Relaxed structures from a DFT study of F on O's site in amorphous In-Ga-Zn oxide (In:Ga:Zn = 1:2:1)

They can include metastable forms and reference structures, such as a clean host or a free molecule. Learned potentials proposed many of the starting structures, and made any amorphous part.

A periodic cell (Ga36In18O99Zn18), relaxed in r2SCAN:
171
Lattice="12.9293 0 0 0 12.9293 0 0 0 12.9293" pbc="T T T"
Zn 4.954 2.216 0.046
O 6.175 11.234 0.108
In 5.587 5.294 0.36
Zn 12.556 7.518 0.433
Ga 4.696 12.403 0.413
In 9.41 5.883 0.599
Ga 2.455 10.683 0.641
O 4.502 7.367 0.663
Ga 7.858 11.945 0.686
O 0.925 4.103 0.757
In 5.337 9.328 0.819
O 0.669 0.624 1.006
O 3.685 4.648 1.03
O 11.43 9.046 0.988
Ga 12.042 1.562 1.253
O 9.162 7.868 1.336
O 10.331 0.979 1.4
O 5.064 0.921 1.506
In 2.691 6.616 1.538
O 1.139 7.9 1.462
O 4.061 10.864 1.637
O 1.176 10.781 1.927
O 7.541 2.3 2.426
O 6.102 4.905 2.379
O 9.187 4.942 2.459
O 7.748 12.417 2.504
Ga 0.808 12.502 2.488
Ga 0.914 3.673 2.626
Ga 10.514 8.801 2.6
Zn 7.827 8.189 2.676
O 6.086 8.848 2.662
Zn 9.129 1.255 2.834
O 12.395 2.518 2.785
Zn 0.583 9.15 2.8
Ga 7.627 4.048 2.945
Ga 6.191 1.074 3.021
O 9.011 9.779 3.05
O 2.504 2.945 3.244
In 4.235 4.391 3.315
O 3.21 6.164 3.483
O 11.092 7.162 3.457
Zn 3.691 11.485 3.455
O 12.229 12.78 3.477
O 0.469 5.113 3.636
O 2.175 12.828 3.699
O 4.969 2.488 3.794
O 11.796 9.594 3.811
Ga 9.753 5.954 3.892
Ga 8.271 11.199 3.872
Ga 3.323 1.445 4.045
O 4.74 0.041 4.077
O 8.422 7.156 4.218
Ga 11.859 1.575 4.43
Ga 5.616 9.294 4.389
O 10.024 1.762 4.488
O 0.987 8.143 4.467
O 3.882 9.872 4.474
O 7.076 1.025 4.807
O 7.709 4.092 4.803
O 6.686 10.774 4.76
Ga 12.072 7.885 4.914
In 11.61 11.351 4.944
In 1.755 6.074 5.044
O 9.546 11.912 4.978
Zn 12.075 4.681 5.056
O 10.208 4.954 5.333
O 12.687 2.923 5.444
In 6.102 2.96 5.502
O 6.079 7.873 5.46
O 4.84 4.683 5.576
Zn 1.261 12.696 5.649
In 2.331 9.268 5.672
O 0.832 10.785 5.739
In 5.915 12.459 5.836
In 8.855 0.809 5.947
O 2.456 1.433 5.864
Ga 7.869 7.555 5.876
O 12.296 0.42 5.964
O 12.709 6.337 5.981
Zn 4.862 6.571 6.136
O 3.024 7.331 6.235
O 2.134 4.403 6.377
Ga 8.719 4.383 6.366
O 11.028 8.289 6.404
Ga 1.246 2.837 6.459
O 4.976 1.603 6.809
O 8.047 6.07 6.978
O 8.188 9.018 6.966
O 4.284 11.905 6.973
O 11.402 11.237 7.082
O 7.584 12.543 7.133
O 7.418 2.858 7.195
Ga 3.441 0.58 7.327
Zn 3.783 4.404 7.311
Ga 11.416 0.128 7.59
O 9.939 1.222 7.732
In 10.131 9.669 7.698
O 1.707 12.533 7.726
O 2.405 9.49 7.811
In 12.199 7.139 7.851
O 4.94 8.603 7.923
In 0.602 10.69 7.971
O 9.545 4.263 8.078
O 0.911 2.492 8.243
O 4.311 6.066 8.184
Ga 3.155 7.63 8.186
Ga 6.742 8.809 8.199
Zn 4.325 10.418 8.169
Ga 6.025 2.201 8.251
O 1.253 6.859 8.535
Ga 8.775 6.024 8.722
O 12.093 9.179 8.705
Ga 7.745 11.805 8.762
O 4.842 3.511 8.935
O 6.485 10.474 8.943
Ga 9.718 2.661 8.962
Ga 1.197 0.818 9.06
O 10.525 6.691 9.147
O 9.437 11.034 9.092
O 12.37 12.889 9.126
O 3.159 1.15 9.159
O 6.085 0.706 9.266
O 7.737 7.676 9.25
Zn 5.492 5.312 9.531
Zn 0.124 3.583 9.667
O 11.343 2.57 9.813
O 7.559 5.23 9.984
Zn 3.331 2.903 10.122
O 4.103 10.955 10.111
Zn 4.331 12.873 10.133
O 3.083 8.035 10.171
O 1.018 10.452 10.236
O 8.436 2.459 10.391
In 1.302 6.32 10.496
Ga 12.402 9.47 10.522
O 1.947 4.207 10.599
O 12.385 5.161 10.636
Ga 2.713 9.854 10.616
Ga 11.902 1.046 10.726
O 7.752 11.993 10.655
O 0.827 1.208 10.855
Zn 6.168 10.584 10.934
Ga 11.114 6.607 10.97
Ga 9.623 11.442 10.999
In 7.02 1.003 11.092
O 5.203 6.16 11.248
In 7.289 7.282 11.208
O 10.409 0.18 11.33
O 12.644 7.778 11.252
O 10.903 10.077 11.324
Ga 7.811 4.073 11.424
O 9.552 7.532 11.667
O 5.1 0.531 11.791
Ga 3.939 7.436 11.756
O 5.957 8.821 11.754
O 6.205 3.432 12.132
O 3.183 2.523 12.167
O 2.413 6.25 12.262
O 3.011 9.387 12.4
Zn 1.908 0.989 12.451
In 9.65 1.864 12.546
O 11.781 2.352 12.497
O 9.321 3.951 12.476
Zn 12.226 4.242 12.494
Ga 2.416 4.215 12.556
O 7.491 5.876 12.709
O 8.939 10.7 12.744
O 2.899 12.26 12.708
Ga 9.959 9.091 12.757
O 7.93 0.724 12.909
O 11.406 5.983 12.896
